Relaxed structures from a DFT study of Ti on Si's site at the C core of the basal 90° Shockley partial in SiC (P63mc)

They can include metastable forms and reference structures, such as a clean host or a free molecule. Learned potentials proposed many of the starting structures, and made any amorphous part.

The defect in the dipole's cell (C448Si447Ti), relaxed in r2SCAN:
896
Lattice="19.5304 -20.1947 -1.4829 17.7455 20.1947 1.5496 0 0 12.3107" pbc="T T T"
C 7.017 -2.965 -0.095
Si 5.314 -2.262 -0.093
C 19.104 -17.971 -0.031
Si 20.902 -17.346 -0.029
C 20.985 -15.451 -0.007
C 15.69 -15.425 -0.013
Si 17.463 -14.802 -0.007
Si 22.777 -14.826 0.002
C 17.5 -12.909 0.014
C 22.815 -12.919 0.026
Si 15.737 -12.277 0.015
Si 21.042 -12.286 0.023
Si 26.389 -12.308 0.049
C 10.429 -10.417 0.022
C 15.736 -10.398 0.033
C 21.052 -10.39 0.041
Si 13.963 -9.781 0.032
Si 19.272 -9.76 0.041
C 8.648 -7.953 0.004
C 13.942 -7.902 0.05
Si 10.421 -7.361 0.035
C 31.812 -5.315 0.028
Si 6.938 -4.851 -0.04
Si 28.179 -4.573 0.037
C 33.735 -2.811 -0.006
C 28.168 -2.6 0.002
Si 31.967 -2.149 -0.022
C 26.399 -10.391 0.054
Si 24.619 -9.744 0.051
C 19.25 -7.863 0.06
C 24.615 -7.828 0.066
C 29.973 -7.821 0.053
Si 15.697 -7.26 0.059
Si 21.022 -7.23 0.066
Si 26.399 -7.175 0.067
C 10.412 -5.512 0.057
C 15.644 -5.376 0.083
C 20.968 -5.338 0.087
C 26.383 -5.254 0.081
Si 12.136 -4.818 0.078
Si 17.392 -4.728 0.089
Si 22.737 -4.692 0.095
C 12.073 -2.927 0.121
C 17.276 -2.835 0.113
C 22.62 -2.798 0.125
Si 10.304 -2.406 0.132
Si 15.48 -2.218 0.12
Si 20.792 -2.187 0.118
Si 26.224 -2.074 0.133
C 15.25 -0.333 0.148
C 20.575 -0.303 0.137
Si 18.768 0.323 0.127
Si 13.421 0.28 0.188
Si 24.046 0.369 0.195
C 25.841 -0.22 0.301
C 9.822 -0.555 0.403
C 8.274 -0.583 1.203
C 29.621 -0.194 1.303
C 2.91 -0.319 1.433
Si 4.739 0.285 1.382
Si 31.411 0.386 1.426
C 4.94 2.184 1.441
Si 18.246 -17.334 1.51
C 23.657 -15.468 1.538
C 18.329 -15.442 1.529
Si 14.833 -14.778 1.529
Si 20.111 -14.812 1.536
C 14.857 -12.895 1.55
Si 7.766 -7.35 1.536
C 7.779 -5.492 1.518
C 4.431 -2.889 1.458
C 30.998 -2.758 1.53
Si 7.876 -2.409 1.459
Si 2.709 -2.215 1.458
Si 34.669 -2.185 1.527
Si 29.208 -2.05 1.501
C 34.879 -0.292 1.49
Si 36.682 0.332 1.504
C 31.586 2.275 1.499
Si 6.781 2.79 1.452
Si 33.361 2.881 1.513
Si 28.166 3.02 1.525
C 6.817 4.698 1.509
C 28.179 4.868 1.541
Si 29.948 5.45 1.539
Si 10.43 10.443 1.545
C 15.8 12.31 1.531
C 21.1 12.283 1.535
Si 17.584 12.931 1.528
Si 22.872 12.886 1.535
Si 12.242 12.977 1.529
C 17.644 14.824 1.507
C 22.91 14.764 1.511
Si 14.099 15.486 1.504
Si 19.435 15.45 1.503
C 19.554 17.347 1.473
Si 17.811 17.995 1.473
C 20.152 -12.913 1.558
C 25.487 -12.936 1.583
Si 13.092 -12.273 1.551
Si 18.384 -12.283 1.557
Si 23.711 -12.291 1.571
C 13.088 -10.407 1.567
C 18.389 -10.394 1.576
C 23.724 -10.386 1.586
Si 11.313 -9.808 1.564
Si 16.614 -9.766 1.575
Si 21.942 -9.753 1.585
Si 27.291 -9.743 1.596
C 11.302 -7.947 1.574
C 16.588 -7.876 1.594
C 21.927 -7.849 1.602
C 27.296 -7.815 1.603
Si 13.053 -7.298 1.589
Si 18.352 -7.243 1.601
Si 23.706 -7.208 1.608
Si 29.079 -7.168 1.591
C 13.017 -5.423 1.613
C 18.295 -5.355 1.623
C 23.665 -5.309 1.628
C 29.092 -5.233 1.578
Si 9.543 -4.918 1.595
Si 14.751 -4.752 1.624
Si 20.053 -4.713 1.63
Si 30.924 -4.658 1.564
Si 25.445 -4.644 1.631
C 10.504 2.096 1.642
C 15.937 2.202 1.646
C 21.248 2.229 1.645
C 26.43 2.389 1.638
Si 12.302 2.773 1.643
Si 17.7 2.837 1.637
Si 22.986 2.876 1.645
C 12.238 4.677 1.603
C 17.614 4.726 1.61
C 22.921 4.76 1.61
Si 8.628 5.299 1.563
Si 14.021 5.333 1.603
Si 19.379 5.365 1.606
Si 24.663 5.43 1.596
C 8.637 7.229 1.557
C 13.993 7.241 1.579
C 19.339 7.257 1.583
C 24.643 7.3 1.577
C 29.954 7.319 1.559
Si 12.206 7.87 1.57
Si 17.558 7.879 1.578
Si 22.869 7.893 1.579
Si 28.18 7.92 1.562
C 12.207 9.783 1.552
C 17.55 9.77 1.557
C 22.856 9.765 1.562
Si 15.776 10.408 1.551
Si 21.089 10.396 1.556
Si 26.397 10.378 1.565
C 9.557 -3.084 1.653
C 14.645 -2.858 1.654
C 19.933 -2.82 1.654
C 25.35 -2.745 1.669
Si 12.859 -2.26 1.671
Si 18.124 -2.201 1.652
Si 23.486 -2.156 1.668
C 12.548 -0.378 1.745
C 17.917 -0.316 1.666
C 23.218 -0.278 1.72
Si 16.103 0.309 1.676
Si 21.418 0.338 1.68
Si 10.666 0.195 1.864
Si 26.623 0.544 1.883
Si 7.454 0.22 2.769
Si 28.832 0.548 2.806
C 5.6 -0.363 2.897
C 19.103 -17.97 3.048
Si 20.901 -17.345 3.049
Si 6.931 -4.859 3.047
C 7.002 -2.988 3.001
Si 5.324 -2.257 2.982
C 32.237 -0.263 2.978
Si 2.061 0.321 2.971
Si 34.036 0.349 3.024
C 7.678 2.112 2.98
C 2.239 2.214 2.99
C 34.206 2.239 3.05
C 29.008 2.394 3.042
Si 4.055 2.828 2.984
Si 30.767 2.943 3.045
Si 5.928 5.345 3.043
C 14.975 14.842 3.046
C 20.287 14.803 3.047
Si 22.067 15.416 3.045
Si 16.778 15.465 3.042
C 16.894 17.363 3.017
C 20.983 -15.45 3.072
C 15.689 -15.425 3.064
Si 17.463 -14.802 3.071
Si 22.776 -14.826 3.08
C 17.5 -12.908 3.092
C 22.815 -12.919 3.104
Si 15.737 -12.277 3.092
Si 21.042 -12.286 3.101
Si 26.389 -12.309 3.127
C 10.429 -10.417 3.1
C 15.736 -10.397 3.11
C 21.052 -10.39 3.119
C 26.399 -10.392 3.132
Si 13.963 -9.78 3.109
Si 19.272 -9.76 3.119
Si 24.619 -9.745 3.129
C 8.648 -7.952 3.081
C 13.941 -7.901 3.125
C 19.25 -7.863 3.137
C 24.615 -7.828 3.143
C 29.973 -7.822 3.13
Si 10.42 -7.358 3.112
Si 15.696 -7.259 3.135
Si 21.022 -7.23 3.144
Si 26.399 -7.175 3.145
C 10.412 -5.508 3.133
C 31.812 -5.315 3.106
Si 28.179 -4.573 3.115
C 33.735 -2.811 3.072
C 28.168 -2.6 3.08
Si 31.967 -2.149 3.056
Si 9.539 2.697 3.139
C 9.527 4.631 3.119
C 14.935 4.71 3.147
C 25.545 4.831 3.136
C 30.812 4.816 3.072
Si 11.32 5.3 3.132
Si 16.709 5.353 3.144
Si 22.03 5.381 3.145
Si 27.3 5.465 3.09
C 11.311 7.224 3.11
C 16.671 7.252 3.12
C 21.995 7.267 3.121
C 27.295 7.325 3.099
Si 9.531 7.871 3.096
Si 14.885 7.874 3.114
Si 20.219 7.883 3.118
Si 25.52 7.911 3.112
C 9.537 9.793 3.085
C 14.882 9.773 3.094
C 20.207 9.766 3.098
C 25.511 9.772 3.105
Si 13.105 10.419 3.088
Si 18.438 10.403 3.092
Si 23.738 10.385 3.098
C 13.127 12.331 3.071
C 18.457 12.298 3.071
C 23.739 12.258 3.079
Si 14.92 12.945 3.066
Si 20.233 12.916 3.069
C 15.644 -5.375 3.158
C 20.968 -5.338 3.165
C 26.383 -5.254 3.159
Si 12.138 -4.819 3.157
Si 17.391 -4.728 3.165
Si 22.737 -4.692 3.173
C 12.081 -2.934 3.202
C 17.275 -2.835 3.188
C 22.62 -2.799 3.202
Si 10.318 -2.403 3.224
Si 15.478 -2.219 3.195
Si 20.792 -2.187 3.195
Si 26.224 -2.074 3.21
C 15.245 -0.334 3.22
C 20.575 -0.303 3.214
Si 18.769 0.323 3.203
C 13.242 2.171 3.192
C 18.604 2.215 3.18
C 23.866 2.26 3.19
Si 15.017 2.818 3.179
Si 20.356 2.851 3.178
Si 25.569 2.97 3.175
C 20.275 4.737 3.15
Si 13.412 0.278 3.261
Si 24.046 0.369 3.273
C 25.841 -0.22 3.379
C 9.887 -0.567 3.515
C 8.302 -0.553 4.179
C 29.62 -0.194 4.381
C 4.433 -2.878 4.533
Si 7.888 -2.389 4.52
Si 2.709 -2.215 4.535
C 2.923 -0.319 4.5
Si 4.748 0.293 4.459
Si 31.411 0.386 4.503
C 4.935 2.185 4.518
Si 6.773 2.776 4.524
C 17.998 19.891 4.529
Si 18.245 -17.333 4.588
C 23.657 -15.47 4.616
C 18.329 -15.441 4.608
Si 14.833 -14.777 4.606
Si 20.111 -14.812 4.614
C 14.857 -12.895 4.627
C 20.151 -12.913 4.636
Si 13.092 -12.273 4.628
Si 18.383 -12.283 4.635
Si 23.712 -12.293 4.649
C 13.088 -10.407 4.644
Si 11.313 -9.809 4.641
Si 7.767 -7.353 4.615
C 7.78 -5.498 4.597
Si 30.924 -4.658 4.642
C 30.998 -2.758 4.608
Si 34.668 -2.185 4.605
Si 29.208 -2.05 4.578
C 34.877 -0.291 4.57
Si 36.68 0.333 4.584
C 31.586 2.275 4.576
Si 33.361 2.881 4.591
Si 28.166 3.02 4.603
C 6.818 4.683 4.578
C 28.179 4.868 4.618
Si 8.626 5.291 4.64
Si 29.948 5.45 4.616
C 8.636 7.224 4.634
C 29.954 7.319 4.636
Si 12.204 7.867 4.647
Si 28.18 7.92 4.639
C 12.207 9.78 4.629
C 17.55 9.77 4.635
C 22.856 9.765 4.64
Si 10.43 10.442 4.623
Si 15.776 10.408 4.629
Si 21.088 10.395 4.634
Si 26.397 10.379 4.642
C 15.8 12.31 4.609
C 21.099 12.281 4.613
Si 17.584 12.931 4.606
Si 22.871 12.883 4.614
Si 12.242 12.977 4.607
C 17.643 14.823 4.585
C 22.907 14.758 4.592
Si 14.099 15.486 4.582
Si 19.433 15.45 4.581
C 19.551 17.347 4.553
Si 17.808 17.995 4.552
C 25.488 -12.941 4.658
C 18.389 -10.394 4.653
C 23.725 -10.387 4.663
Si 16.614 -9.766 4.653
Si 21.942 -9.754 4.662
Si 27.292 -9.743 4.674
C 11.303 -7.947 4.65
C 16.589 -7.876 4.671
C 21.928 -7.85 4.68
C 27.296 -7.815 4.68
Si 13.054 -7.3 4.666
Si 18.352 -7.243 4.678
Si 23.706 -7.208 4.685
Si 29.08 -7.168 4.668
C 13.02 -5.426 4.69
C 18.295 -5.355 4.7
C 23.665 -5.309 4.705
C 29.092 -5.233 4.655
Si 9.542 -4.918 4.673
Si 14.753 -4.753 4.702
Si 20.053 -4.713 4.707
Si 25.445 -4.644 4.709
C 9.556 -3.087 4.733
C 14.652 -2.86 4.732
C 19.933 -2.821 4.73
C 25.35 -2.745 4.746
Si 12.868 -2.262 4.75
Si 18.125 -2.202 4.728
Si 23.486 -2.156 4.746
C 17.918 -0.316 4.741
C 10.509 2.087 4.721
C 15.937 2.202 4.722
C 21.248 2.229 4.722
C 26.43 2.389 4.716
Si 12.303 2.77 4.72
Si 17.7 2.837 4.715
Si 22.986 2.876 4.722
C 12.237 4.674 4.68
C 17.614 4.726 4.688
C 22.921 4.76 4.688
Si 14.021 5.332 4.679
Si 19.379 5.364 4.684
Si 24.663 5.43 4.673
C 13.992 7.24 4.656
C 19.339 7.257 4.661
C 24.643 7.3 4.655
Si 17.559 7.879 4.656
Si 22.869 7.893 4.656
C 12.574 -0.379 4.83
C 23.218 -0.278 4.798
Si 16.103 0.309 4.75
Si 21.417 0.338 4.758
Si 10.703 0.187 4.955
Si 26.623 0.544 4.961
Si 7.488 0.212 5.816
Si 28.832 0.548 5.884
C 5.618 -0.359 5.965
Si 2.072 0.321 6.047
C 7.683 2.11 6.05
C 19.104 -17.97 6.125
Si 20.903 -17.345 6.128
C 20.984 -15.451 6.15
C 15.689 -15.425 6.142
Si 17.463 -14.802 6.149
Si 6.935 -4.854 6.121
C 7.012 -2.981 6.07
C 33.735 -2.811 6.15
Si 5.333 -2.255 6.057
Si 31.967 -2.149 6.134
C 32.236 -0.262 6.056
Si 34.034 0.349 6.102
C 2.241 2.213 6.067
C 34.205 2.239 6.128
C 29.008 2.394 6.12
Si 4.055 2.827 6.064
Si 30.767 2.943 6.123
Si 5.93 5.337 6.117
C 13.126 12.33 6.148
C 18.457 12.298 6.149
Si 14.92 12.945 6.144
Si 20.234 12.917 6.147
C 14.975 14.841 6.124
C 20.288 14.805 6.125
Si 22.068 15.42 6.121
Si 16.778 15.465 6.12
C 16.894 17.363 6.096
Si 22.777 -14.827 6.158
C 17.5 -12.908 6.17
C 22.815 -12.921 6.182
Si 15.737 -12.277 6.17
Si 21.042 -12.286 6.179
Si 26.389 -12.31 6.203
C 10.429 -10.418 6.177
C 15.737 -10.398 6.187
C 21.052 -10.39 6.197
C 26.4 -10.392 6.209
Si 13.964 -9.781 6.186
Si 19.272 -9.76 6.196
Si 24.619 -9.745 6.206
C 8.649 -7.955 6.159
C 13.942 -7.903 6.202
C 19.25 -7.863 6.215
C 24.615 -7.828 6.221
C 29.973 -7.822 6.208
Si 10.421 -7.36 6.188
Si 15.697 -7.261 6.212
Si 21.022 -7.23 6.221
Si 26.399 -7.175 6.223
C 10.414 -5.511 6.209
C 15.646 -5.377 6.235
C 20.967 -5.338 6.242
C 26.383 -5.254 6.237
C 31.812 -5.315 6.183
Si 12.141 -4.823 6.233
Si 17.393 -4.728 6.242
Si 28.179 -4.573 6.192
C 28.168 -2.6 6.157
Si 9.545 2.692 6.215
C 9.528 4.628 6.197
C 14.936 4.71 6.224
C 20.275 4.737 6.228
C 25.545 4.831 6.213
C 30.812 4.816 6.15
Si 11.32 5.298 6.21
Si 16.71 5.353 6.221
Si 22.03 5.381 6.222
Si 27.3 5.465 6.168
C 11.311 7.222 6.188
C 16.671 7.252 6.198
C 21.995 7.266 6.199
C 27.295 7.325 6.177
Si 9.531 7.869 6.173
Si 14.885 7.873 6.192
Si 20.219 7.882 6.196
Si 25.52 7.911 6.189
C 9.537 9.792 6.162
C 14.882 9.773 6.171
C 20.207 9.766 6.176
C 25.511 9.771 6.182
Si 13.105 10.418 6.165
Si 18.438 10.403 6.17
Si 23.738 10.384 6.176
C 23.739 12.256 6.157
Si 22.737 -4.692 6.25
C 12.088 -2.938 6.278
C 17.28 -2.836 6.265
C 22.619 -2.798 6.28
Si 10.325 -2.41 6.298
Si 15.486 -2.22 6.272
Si 20.792 -2.187 6.273
Si 26.224 -2.074 6.288
C 15.259 -0.335 6.298
C 20.574 -0.304 6.292
Si 13.435 0.277 6.339
Si 18.768 0.322 6.28
C 13.246 2.17 6.27
C 18.604 2.215 6.258
C 23.866 2.26 6.268
Si 15.019 2.818 6.256
Si 20.356 2.851 6.256
Si 25.569 2.97 6.253
Si 24.046 0.369 6.35
C 25.84 -0.22 6.456
C 9.904 -0.576 6.585
C 8.324 -0.558 7.224
C 29.62 -0.194 7.459
Si 4.767 0.292 7.537
C 4.438 -2.876 7.608
Si 7.896 -2.39 7.59
Si 2.714 -2.215 7.612
C 2.936 -0.319 7.577
C 34.879 -0.291 7.646
Si 31.41 0.386 7.581
C 4.94 2.184 7.595
Si 6.777 2.773 7.599
C 19.553 17.348 7.63
Si 17.81 17.995 7.63
C 18.006 19.891 7.605
Si 18.246 -17.333 7.665
C 23.659 -15.472 7.693
C 18.329 -15.441 7.685
Si 14.833 -14.778 7.684
Si 20.111 -14.812 7.692
C 14.857 -12.895 7.705
C 20.152 -12.913 7.713
C 25.488 -12.939 7.734
Si 13.092 -12.274 7.706
Si 18.383 -12.283 7.713
Si 23.712 -12.292 7.726
C 13.089 -10.408 7.722
C 18.389 -10.394 7.731
C 23.725 -10.387 7.741
Si 11.314 -9.81 7.719
Si 16.614 -9.766 7.731
Si 21.942 -9.753 7.74
C 11.303 -7.949 7.727
C 16.588 -7.876 7.749
Si 7.767 -7.355 7.691
Si 13.056 -7.303 7.743
Si 29.079 -7.168 7.746
C 7.781 -5.499 7.672
C 29.092 -5.234 7.733
Si 9.544 -4.924 7.748
Si 30.924 -4.658 7.719
C 30.998 -2.758 7.686
Si 34.669 -2.185 7.682
Si 29.208 -2.05 7.656
Si 36.682 0.333 7.66
C 31.586 2.275 7.654
Si 33.36 2.882 7.669
Si 28.166 3.02 7.68
C 6.821 4.681 7.654
C 28.179 4.868 7.696
Si 8.627 5.291 7.717
Si 29.948 5.45 7.694
C 8.637 7.223 7.711
C 13.992 7.24 7.733
C 19.339 7.257 7.738
C 24.643 7.3 7.732
C 29.954 7.319 7.714
Si 12.205 7.867 7.725
Si 17.559 7.879 7.733
Si 22.869 7.893 7.734
Si 28.18 7.919 7.717
C 12.207 9.78 7.706
C 17.55 9.771 7.713
C 22.856 9.764 7.718
Si 10.43 10.442 7.7
Si 15.776 10.408 7.706
Si 21.089 10.395 7.711
Si 26.398 10.377 7.72
C 15.8 12.31 7.686
C 21.1 12.282 7.69
Si 17.584 12.931 7.684
Si 22.871 12.885 7.691
Si 12.242 12.977 7.684
C 17.644 14.824 7.663
C 22.909 14.762 7.668
Si 14.099 15.486 7.659
Si 19.434 15.451 7.659
Si 27.291 -9.743 7.751
C 21.927 -7.849 7.757
C 27.296 -7.815 7.758
Si 18.352 -7.243 7.757
Si 23.706 -7.208 7.763
C 13.024 -5.431 7.766
C 18.295 -5.355 7.778
C 23.664 -5.309 7.783
Si 14.756 -4.756 7.778
Si 20.053 -4.714 7.785
Si 25.445 -4.644 7.787
C 9.562 -3.094 7.807
C 14.661 -2.863 7.808
C 19.934 -2.821 7.809
C 25.35 -2.745 7.824
Si 12.881 -2.268 7.823
Si 18.126 -2.202 7.807
Si 23.485 -2.156 7.824
C 17.919 -0.317 7.821
Si 16.107 0.308 7.831
Si 21.417 0.338 7.836
C 10.514 2.078 7.799
C 15.938 2.201 7.801
C 21.248 2.229 7.8
C 26.43 2.389 7.794
Si 12.305 2.769 7.797
Si 17.701 2.837 7.793
Si 22.986 2.876 7.8
C 12.238 4.673 7.757
C 17.615 4.726 7.765
C 22.921 4.76 7.765
Si 14.021 5.332 7.757
Si 19.379 5.364 7.762
Si 24.663 5.43 7.751
C 12.596 -0.383 7.901
C 23.217 -0.278 7.875
Si 10.739 0.17 8.016
Si 26.622 0.544 8.038
Si 7.518 0.213 8.874
C 5.641 -0.363 9.049
Si 28.832 0.548 8.962
C 7.012 -2.987 9.139
Si 5.337 -2.258 9.135
C 32.236 -0.263 9.134
Si 2.073 0.321 9.121
C 7.69 2.111 9.131
C 2.244 2.213 9.145
Si 4.061 2.824 9.144
C 19.104 -17.97 9.202
Si 20.903 -17.346 9.205
C 20.985 -15.451 9.227
C 15.689 -15.425 9.22
Si 17.463 -14.802 9.227
Si 22.778 -14.827 9.235
C 17.5 -12.908 9.248
Si 15.737 -12.277 9.248
C 8.649 -7.955 9.236
Si 6.935 -4.859 9.195
C 33.735 -2.811 9.227
C 28.168 -2.6 9.235
Si 31.967 -2.149 9.211
Si 34.035 0.349 9.179
C 34.206 2.239 9.205
C 29.008 2.394 9.198
Si 30.767 2.943 9.2
C 30.812 4.816 9.228
Si 5.93 5.339 9.193
Si 27.3 5.465 9.246
Si 9.532 7.871 9.25
C 9.538 9.793 9.239
C 14.882 9.773 9.249
Si 13.105 10.419 9.242
Si 18.438 10.403 9.248
C 13.127 12.331 9.225
C 18.457 12.299 9.226
C 23.74 12.256 9.234
Si 14.92 12.945 9.222
Si 20.234 12.917 9.224
C 14.975 14.841 9.202
C 20.289 14.806 9.202
Si 22.07 15.421 9.198
Si 16.778 15.465 9.198
C 16.894 17.363 9.173
C 22.816 -12.92 9.259
Si 21.042 -12.286 9.256
Si 26.389 -12.309 9.28
C 10.429 -10.418 9.255
C 15.737 -10.398 9.266
C 21.052 -10.39 9.274
C 26.399 -10.392 9.286
Si 13.963 -9.781 9.265
Si 19.272 -9.76 9.274
Si 24.619 -9.745 9.284
C 13.942 -7.902 9.282
C 19.25 -7.863 9.293
C 24.615 -7.828 9.299
C 29.973 -7.822 9.285
Si 10.422 -7.362 9.266
Si 15.697 -7.26 9.291
Si 21.022 -7.23 9.299
Si 26.399 -7.175 9.3
C 10.418 -5.514 9.285
C 15.645 -5.377 9.315
C 20.967 -5.338 9.32
C 26.383 -5.254 9.314
C 31.812 -5.315 9.261
Si 12.15 -4.832 9.309
Si 17.393 -4.728 9.321
Si 22.737 -4.692 9.328
Si 28.179 -4.573 9.27
C 17.278 -2.836 9.345
C 13.246 2.17 9.348
C 18.604 2.215 9.336
C 23.866 2.26 9.345
Si 9.549 2.697 9.289
Si 15.02 2.818 9.335
Si 20.356 2.851 9.334
Si 25.569 2.97 9.33
C 9.53 4.63 9.273
C 14.936 4.71 9.302
C 20.275 4.737 9.306
C 25.545 4.831 9.291
Si 11.322 5.3 9.287
Si 16.71 5.353 9.299
Si 22.03 5.381 9.3
C 11.312 7.224 9.266
C 16.671 7.252 9.275
C 21.995 7.266 9.277
C 27.295 7.325 9.254
Si 14.885 7.874 9.269
Si 20.219 7.882 9.274
Si 25.52 7.911 9.267
C 20.207 9.766 9.254
C 25.511 9.771 9.26
Si 23.738 10.383 9.253
C 12.11 -2.954 9.351
C 22.619 -2.798 9.358
Si 10.357 -2.438 9.361
Si 15.483 -2.221 9.353
Si 20.792 -2.187 9.351
Si 26.224 -2.074 9.366
C 15.257 -0.335 9.379
C 20.574 -0.304 9.37
Si 13.432 0.278 9.42
Si 18.768 0.322 9.359
Si 24.046 0.369 9.428
C 25.84 -0.22 9.534
C 9.968 -0.617 9.618
C 8.472 -0.603 10.182
C 29.62 -0.194 10.536
Si 7.917 -2.403 10.643
C 2.927 -0.321 10.648
Si 4.764 0.283 10.625
Si 18.246 -17.334 10.742
C 7.782 -5.498 10.749
C 4.435 -2.886 10.681
Si 2.713 -2.217 10.687
Si 29.208 -2.05 10.734
C 34.879 -0.291 10.723
Si 36.683 0.333 10.737
Si 31.411 0.386 10.659
C 4.948 2.18 10.678
C 31.586 2.275 10.732
Si 6.788 2.783 10.689
Si 33.36 2.881 10.746
C 6.821 4.691 10.729
C 17.644 14.824 10.74
C 22.909 14.758 10.744
Si 14.099 15.486 10.737
Si 19.434 15.451 10.736
C 19.553 17.348 10.706
Si 17.81 17.995 10.706
C 18.006 19.891 10.68
C 23.659 -15.47 10.77
C 18.329 -15.442 10.762
Si 14.833 -14.778 10.762
Si 20.111 -14.812 10.769
C 14.857 -12.895 10.783
C 20.152 -12.913 10.791
C 25.489 -12.938 10.813
Si 13.092 -12.273 10.784
Si 18.384 -12.283 10.79
Si 23.713 -12.292 10.803
C 13.088 -10.407 10.8
C 18.389 -10.394 10.809
C 23.725 -10.386 10.818
Si 11.314 -9.809 10.797
Si 16.614 -9.766 10.809
Si 21.942 -9.753 10.817
Si 27.291 -9.743 10.829
C 11.303 -7.948 10.807
C 16.588 -7.876 10.828
C 21.928 -7.849 10.835
C 27.296 -7.815 10.835
Si 7.767 -7.354 10.769
Si 13.055 -7.302 10.824
Si 18.352 -7.243 10.835
Si 23.706 -7.208 10.841
Si 29.079 -7.168 10.823
C 29.092 -5.233 10.81
Si 9.547 -4.929 10.825
Si 30.924 -4.658 10.797
C 30.998 -2.758 10.763
Si 34.669 -2.185 10.76
Si 28.166 3.02 10.758
C 12.239 4.675 10.835
C 17.614 4.726 10.843
C 22.921 4.76 10.843
C 28.179 4.868 10.774
Si 8.631 5.298 10.795
Si 14.022 5.333 10.834
Si 19.379 5.364 10.84
Si 24.663 5.43 10.829
Si 29.948 5.45 10.772
C 8.638 7.228 10.788
C 13.993 7.241 10.811
C 19.339 7.257 10.816
C 24.643 7.3 10.81
C 29.954 7.319 10.792
Si 12.206 7.87 10.802
Si 17.559 7.879 10.811
Si 22.869 7.893 10.812
Si 28.18 7.919 10.795
C 12.207 9.782 10.783
C 17.55 9.771 10.79
C 22.856 9.765 10.795
Si 10.43 10.443 10.777
Si 15.776 10.408 10.784
Si 21.088 10.395 10.789
Si 26.398 10.377 10.797
C 15.8 12.31 10.764
C 21.099 12.281 10.767
Si 17.584 12.931 10.761
Si 22.871 12.883 10.768
Si 12.242 12.977 10.762
C 13.021 -5.428 10.85
C 18.295 -5.355 10.857
C 23.664 -5.309 10.861
Si 14.753 -4.754 10.859
Si 20.053 -4.713 10.863
Si 25.445 -4.644 10.864
C 9.575 -3.102 10.874
C 14.653 -2.86 10.89
C 19.933 -2.821 10.887
C 25.35 -2.745 10.902
Si 12.87 -2.262 10.904
Si 18.125 -2.202 10.886
Si 23.486 -2.156 10.902
C 17.918 -0.316 10.9
Si 16.105 0.309 10.911
Si 21.417 0.338 10.914
C 10.506 2.089 10.875
C 15.937 2.202 10.879
C 21.248 2.229 10.878
C 26.43 2.389 10.871
Si 12.305 2.77 10.874
Si 17.7 2.837 10.871
Si 22.986 2.876 10.878
C 12.578 -0.376 10.985
C 23.217 -0.279 10.953
Si 10.699 0.189 11.081
Si 26.623 0.544 11.116
Ti 7.571 0.185 11.896
Si 28.832 0.548 12.04
C 5.538 -0.405 12.157
C 32.237 -0.263 12.211
Si 2.072 0.318 12.202
C 2.243 2.211 12.221
C 7.716 2.217 12.237
Si 4.06 2.825 12.222
C 16.895 17.363 12.25
Si 34.036 0.349 12.257
C 34.206 2.239 12.283
C 29.008 2.394 12.275
Si 30.767 2.943 12.278
C 30.812 4.816 12.306
Si 5.931 5.34 12.274
Si 27.3 5.465 12.323
C 11.316 7.231 12.343
C 27.295 7.325 12.332
Si 9.533 7.872 12.328
Si 14.885 7.874 12.347
Si 25.52 7.911 12.345
C 9.538 9.794 12.317
C 14.882 9.773 12.326
C 20.207 9.766 12.332
C 25.511 9.771 12.338
Si 13.105 10.419 12.32
Si 18.438 10.403 12.326
Si 23.738 10.384 12.331
C 13.127 12.331 12.303
C 18.457 12.298 12.304
C 23.74 12.257 12.312
Si 14.92 12.945 12.299
Si 20.234 12.916 12.302
C 14.976 14.842 12.279
C 20.288 14.804 12.279
Si 22.069 15.417 12.273
Si 16.778 15.465 12.275
C 13.242 2.172 12.427
C 18.604 2.215 12.414
C 23.866 2.26 12.423
Si 9.551 2.731 12.373
Si 15.018 2.819 12.413
Si 20.356 2.851 12.412
Si 25.569 2.97 12.408
C 9.544 4.656 12.351
C 14.935 4.711 12.38
C 20.275 4.737 12.383
C 25.545 4.831 12.369
Si 11.328 5.312 12.365
Si 16.709 5.353 12.377
Si 22.03 5.381 12.378
C 16.671 7.252 12.353
C 21.995 7.266 12.355
Si 20.219 7.883 12.352
C 18.005 19.89 13.758
